Relaxed structures: Fm-3m Al(111) on I-42m Cu2HgGeS4(103)

8 cells of Al(111) on 1 of Cu2HgGeS4(103), with [10-1] along [010]; the film is strained by +0.1% and −2.4% in the plane and +1.1% along its normal. The learned potential PET-MAD placed the film on the substrate, for up to three pairs of terminations. DFT then relaxed up to 6 Å on each side of the interface, with the rest of the substrate held and the rest of the film rigid, and the same atoms of each slab alone.

The interface (48 Al, 16 Cu, 8 Ge, 8 Hg and 32 S atoms), relaxed in r2SCAN+rVV10:
112
Lattice="5.4911 0 0 -2.7456 9.7515 0 0 0 50.4" pbc="T T F"
S -1.646 6.001 6.82
S 4.069 2.415 7.636
Ge 3.124 4.316 7.909
S 1.609 8.684 8.375
Hg 0.024 6.812 8.475
Cu 3.08 0.738 8.687
S 1.396 4.553 9.215
Cu -0.12 2.827 9.493
S 1.187 0.951 9.785
Ge 2.767 8.824 10.277
S -1.448 7.054 10.736
Cu 2.748 5.192 10.976
S 4.216 3.464 11.363
Hg 2.764 1.386 11.754
S 1.522 9.12 12.137
Cu 0 7.461 12.463
S 1.236 5.546 12.664
Ge 0 3.745 13.198
S 1.236 1.944 13.732
Cu 0 0.028 13.933
S -1.236 8.096 14.281
Hg 2.746 6.064 14.668
S 4.255 4.031 15.054
Cu 2.746 2.348 15.402
S 3.981 0.432 15.604
Ge 0 8.383 16.137
S 1.236 6.582 16.671
Cu 0 4.667 16.872
S 1.51 2.983 17.22
Hg 0 0.95 17.607
S -1.236 8.669 17.994
Cu 2.746 6.986 18.342
S 3.981 5.071 18.543
Ge 2.746 3.269 19.077
S 3.981 1.468 19.61
Cu 0 9.305 19.811
S 1.51 7.621 20.16
Hg 0 5.588 20.546
S 1.51 3.556 20.933
Cu 0 1.872 21.281
S -1.51 9.709 21.482
Ge 2.746 7.908 22.016
S -1.51 6.106 22.55
Cu 2.746 4.191 22.751
S 4.255 2.508 23.099
Hg 2.746 0.475 23.486
S 1.51 8.194 23.873
Cu 0 6.511 24.221
S 1.236 4.595 24.422
Ge 0.008 2.782 24.949
S 1.256 0.995 25.504
Cu 2.738 8.855 25.698
S -1.247 7.152 25.991
Hg 2.784 5.13 26.401
S 4.205 3.045 26.786
Cu 2.721 1.33 27.254
S 1.281 9.214 27.408
Ge -0.022 7.45 27.85
Cu 0.322 3.544 28.215
S 1.172 5.586 28.376
S 1.629 2.034 29.12
S -1.469 7.764 29.544
Hg 4.827 0.571 29.726
Cu 2.389 6.161 30.169
Al 2.162 2.596 31.316
Al -0.584 7.477 31.723
Al 0.829 5.054 31.92
Al 3.505 0.181 32.011
Al -0.56 2.641 32.017
Al 3.586 4.981 31.981
Al 0.832 0.197 32.135
Al 2.12 7.564 32.14
Al 3.544 1.776 34.309
Al -0.56 4.21 34.338
Al 2.178 4.203 34.283
Al 0.816 6.638 34.343
Al 3.571 6.65 34.309
Al 0.829 1.8 34.363
Al -0.562 9.076 34.371
Al 2.165 9.126 34.385
Al 2.186 0.953 36.646
Al 4.932 0.953 36.646
Al 0.813 3.391 36.646
Al 3.559 3.391 36.646
Al -0.559 5.828 36.646
Al 2.186 5.828 36.646
Al -1.932 8.266 36.646
Al 0.813 8.266 36.646
Al 0.813 0.14 38.969
Al 3.559 0.14 38.969
Al -0.559 2.578 38.969
Al 2.186 2.578 38.969
Al 0.813 5.016 38.969
Al 3.559 5.016 38.969
Al -0.559 7.454 38.969
Al 2.186 7.454 38.969
Al 0.815 1.743 41.283
Al 3.561 1.743 41.283
Al -0.558 4.181 41.283
Al 2.188 4.181 41.283
Al 0.815 6.619 41.283
Al 3.561 6.619 41.283
Al -0.558 9.057 41.283
Al 2.188 9.057 41.283
Al 2.184 0.912 43.618
Al 4.93 0.912 43.618
Al 0.812 3.35 43.618
Al 3.557 3.35 43.618
Al -0.561 5.788 43.618
Al 2.184 5.788 43.618
Al -1.934 8.226 43.618
Al 0.812 8.226 43.618

The slab of I-42m Cu2HgGeS4(103) alone (16 Cu, 8 Ge, 8 Hg and 32 S atoms), relaxed in r2SCAN+rVV10:
64
Lattice="5.4911 0 0 -2.7456 9.7515 0 0 0 36" pbc="T T F"
S -1.646 6.001 6.507
S 4.069 2.415 7.323
Ge 3.124 4.316 7.596
S 1.609 8.684 8.062
Hg 0.024 6.812 8.162
Cu 3.08 0.738 8.374
S 1.396 4.553 8.902
Cu -0.12 2.827 9.18
S 1.187 0.951 9.472
Ge 2.767 8.824 9.964
S -1.448 7.054 10.423
Cu 2.748 5.192 10.663
S 4.216 3.464 11.05
Hg 2.764 1.386 11.441
S 1.522 9.12 11.824
Cu 0 7.461 12.15
S 1.236 5.546 12.351
Ge 0 3.745 12.885
S 1.236 1.944 13.419
Cu 0 0.028 13.62
S -1.236 8.096 13.968
Hg 2.746 6.064 14.355
S 4.255 4.031 14.741
Cu 2.746 2.348 15.089
S 3.981 0.432 15.291
Ge 0 8.383 15.824
S 1.236 6.582 16.358
Cu 0 4.667 16.559
S 1.51 2.983 16.907
Hg 0 0.95 17.294
S -1.236 8.669 17.681
Cu 2.746 6.986 18.029
S 3.981 5.071 18.23
Ge 2.746 3.269 18.764
S 3.981 1.468 19.297
Cu 0 9.305 19.499
S 1.51 7.621 19.847
Hg 0 5.588 20.233
S 1.51 3.556 20.62
Cu 0 1.872 20.968
S -1.51 9.709 21.169
Ge 2.746 7.908 21.703
S -1.51 6.106 22.237
Cu 2.746 4.191 22.438
S 4.255 2.508 22.786
Hg 2.746 0.475 23.173
S 1.51 8.194 23.56
Cu 0 6.511 23.908
S 1.236 4.595 24.109
Ge -0.008 2.789 24.64
S 1.249 0.999 25.165
Cu 2.726 8.844 25.392
S -1.235 7.164 25.72
Hg 2.756 5.143 26.11
S 4.21 3.046 26.483
Cu 2.577 1.448 27.001
S 1.17 9.234 27.041
Ge -0.03 7.392 27.628
Cu 0.428 3.259 27.876
S 1.08 5.459 28.098
Hg 0.218 0.225 28.553
Cu 2.764 6.448 28.913
S 1.744 1.988 29.042
S -1.165 7.755 29.491

The strained slab of Fm-3m Al(111) alone (48 Al atoms), relaxed in r2SCAN+rVV10:
48
Lattice="5.4911 0 0 -2.7456 9.7515 0 0 0 25.6" pbc="T T F"
Al 0.789 0.187 6.991
Al 3.535 0.187 6.991
Al -0.584 2.625 6.991
Al 2.162 2.625 6.991
Al 0.789 5.063 6.991
Al 3.535 5.063 6.991
Al -0.584 7.501 6.991
Al 2.162 7.501 6.991
Al 0.801 1.795 9.345
Al 3.547 1.795 9.345
Al -0.571 4.233 9.345
Al 2.174 4.233 9.345
Al 0.801 6.671 9.345
Al 3.547 6.671 9.345
Al -0.571 9.109 9.345
Al 2.174 9.109 9.345
Al 2.17 0.968 11.64
Al 4.916 0.968 11.64
Al 0.798 3.406 11.64
Al 3.543 3.406 11.64
Al -0.575 5.844 11.64
Al 2.17 5.844 11.64
Al -1.948 8.281 11.64
Al 0.798 8.281 11.64
Al 0.798 0.155 13.962
Al 3.543 0.155 13.962
Al -0.575 2.593 13.962
Al 2.17 2.593 13.962
Al 0.798 5.031 13.962
Al 3.543 5.031 13.962
Al -0.575 7.469 13.962
Al 2.17 7.469 13.962
Al 0.8 1.758 16.277
Al 3.545 1.758 16.277
Al -0.573 4.196 16.277
Al 2.172 4.196 16.277
Al 0.8 6.634 16.277
Al 3.545 6.634 16.277
Al -0.573 9.072 16.277
Al 2.172 9.072 16.277
Al 2.169 0.927 18.612
Al 4.914 0.927 18.612
Al 0.796 3.365 18.612
Al 3.541 3.365 18.612
Al -0.577 5.803 18.612
Al 2.169 5.803 18.612
Al -1.95 8.241 18.612
Al 0.796 8.241 18.612

The interface (48 Al, 16 Cu, 8 Ge, 8 Hg and 32 S atoms), relaxed in r2SCAN+rVV10:
112
Lattice="5.4911 0 0 -2.7456 9.7515 0 0 0 50.4" pbc="T T F"
S 1.585 3.902 7.109
S -0.993 9.646 7.573
Cu 0.022 5.197 7.713
Hg 0.233 1.672 8.037
S -1.656 6.193 8.54
Cu -2.334 8.402 8.731
Ge 2.715 4.262 8.978
S 3.929 2.421 9.546
Cu 2.578 0.461 9.613
S 1.457 8.605 10.139
Hg 0.034 6.502 10.523
S 1.512 4.478 10.894
Cu -0.024 2.802 11.214
S 1.246 0.903 11.446
Ge 2.74 8.861 11.971
S -1.51 7.057 12.499
Cu 2.746 5.142 12.7
S 4.255 3.458 13.048
Hg 2.746 1.425 13.435
S 1.51 9.144 13.822
Cu 0 7.461 14.17
S 1.236 5.546 14.371
Ge 0 3.745 14.905
S 1.236 1.944 15.438
Cu 0 0.028 15.639
S -1.236 8.096 15.988
Hg 2.746 6.064 16.374
S 4.255 4.031 16.761
Cu 2.746 2.348 17.109
S 3.981 0.432 17.31
Ge 0 8.383 17.844
S 1.236 6.582 18.378
Cu 0 4.667 18.579
S 1.51 2.983 18.927
Hg 0 0.95 19.314
S -1.236 8.669 19.701
Cu 2.746 6.986 20.049
S 3.981 5.071 20.25
Ge 2.746 3.269 20.784
S 3.981 1.468 21.317
Cu 0 9.305 21.518
S 1.51 7.621 21.866
Hg 0 5.588 22.253
S 1.51 3.556 22.64
Cu 0 1.872 22.988
S -1.51 9.709 23.189
Ge 2.746 7.908 23.723
S -1.51 6.106 24.256
Cu 2.764 4.176 24.453
S 4.264 2.491 24.817
Hg 2.706 0.504 25.191
S 1.518 8.249 25.565
Cu 0.087 6.528 25.852
S 1.217 4.573 26.098
Ge -0.024 2.78 26.706
S 1.29 1.021 27.247
Cu 2.856 8.773 27.371
S -1.218 6.998 27.637
Hg 2.85 4.954 27.974
S 4.336 3.038 28.634
Cu 2.928 1.281 28.902
S 1.317 9.051 29.083
Ge -0.908 8.464 29.367
S 1.308 5.559 30.05
Al 1.349 8.93 31.496
Al 2.671 1.577 31.595
Al 1.309 3.908 31.695
Al -0.155 6.482 31.723
Al 2.701 6.472 31.725
Al -0.067 1.571 31.805
Al 4.058 3.965 31.825
Al -1.455 8.888 31.811
Al 2.656 4.853 34.045
Al 1.295 7.287 34.02
Al 1.32 2.363 34.087
Al 4.034 2.405 34.102
Al -0.06 4.846 34.054
Al -1.44 7.289 34.114
Al -0.049 9.728 34.054
Al 2.658 9.719 34.111
Al 1.296 0.797 36.384
Al 4.041 0.797 36.384
Al -0.077 3.235 36.384
Al 2.669 3.235 36.384
Al -1.45 5.673 36.384
Al 1.296 5.673 36.384
Al -0.077 8.111 36.384
Al 2.669 8.111 36.384
Al -0.077 1.61 38.707
Al 2.669 1.61 38.707
Al 1.296 4.048 38.707
Al 4.041 4.048 38.707
Al -0.077 6.486 38.707
Al 2.669 6.486 38.707
Al -1.45 8.923 38.707
Al 1.296 8.923 38.707
Al 2.671 0.007 41.021
Al 5.416 0.007 41.021
Al 1.298 2.445 41.021
Al 4.043 2.445 41.021
Al -0.075 4.882 41.021
Al 2.671 4.882 41.021
Al -1.448 7.32 41.021
Al 1.298 7.32 41.021
Al 1.294 0.838 43.356
Al 4.04 0.838 43.356
Al -0.079 3.276 43.356
Al 2.667 3.276 43.356
Al -1.451 5.714 43.356
Al 1.294 5.714 43.356
Al -0.079 8.152 43.356
Al 2.667 8.152 43.356

The slab of I-42m Cu2HgGeS4(103) alone (16 Cu, 8 Ge, 8 Hg and 32 S atoms), relaxed in r2SCAN+rVV10:
64
Lattice="5.4911 0 0 -2.7456 9.7515 0 0 0 38.4" pbc="T T F"
S 1.585 3.902 7.696
S -0.993 9.646 8.159
Cu 0.022 5.197 8.3
Hg 0.233 1.672 8.624
S -1.656 6.193 9.127
Cu -2.334 8.402 9.317
Ge 2.715 4.262 9.565
S 3.929 2.421 10.133
Cu 2.578 0.461 10.2
S 1.457 8.605 10.726
Hg 0.034 6.502 11.11
S 1.512 4.478 11.481
Cu -0.024 2.802 11.801
S 1.246 0.903 12.033
Ge 2.74 8.861 12.558
S -1.51 7.057 13.086
Cu 2.746 5.142 13.287
S 4.255 3.458 13.635
Hg 2.746 1.425 14.022
S 1.51 9.144 14.409
Cu 0 7.461 14.757
S 1.236 5.546 14.958
Ge 0 3.745 15.492
S 1.236 1.944 16.025
Cu 0 0.028 16.226
S -1.236 8.096 16.574
Hg 2.746 6.064 16.961
S 4.255 4.031 17.348
Cu 2.746 2.348 17.696
S 3.981 0.432 17.897
Ge 0 8.383 18.431
S 1.236 6.582 18.965
Cu 0 4.667 19.166
S 1.51 2.983 19.514
Hg 0 0.95 19.901
S -1.236 8.669 20.287
Cu 2.746 6.986 20.636
S 3.981 5.071 20.837
Ge 2.746 3.269 21.37
S 3.981 1.468 21.904
Cu 0 9.305 22.105
S 1.51 7.621 22.453
Hg 0 5.588 22.84
S 1.51 3.556 23.227
Cu 0 1.872 23.575
S -1.51 9.709 23.776
Ge 2.746 7.908 24.31
S -1.51 6.106 24.843
Cu 2.719 4.216 25.063
S 4.255 2.54 25.369
Hg 2.764 0.515 25.751
S 1.466 8.188 26.142
Cu -0.025 6.466 26.556
S 1.281 4.604 26.788
Ge -0.001 2.831 27.23
S 1.167 0.952 27.72
Cu 2.607 8.836 28.039
S -1.364 7.119 28.294
Cu 3.053 1.175 28.815
Hg 2.755 4.842 29.035
S 4.339 2.973 29.139
Ge 0.372 7.348 29.587
S 1.304 9.261 29.868
S 1.099 5.675 30.686
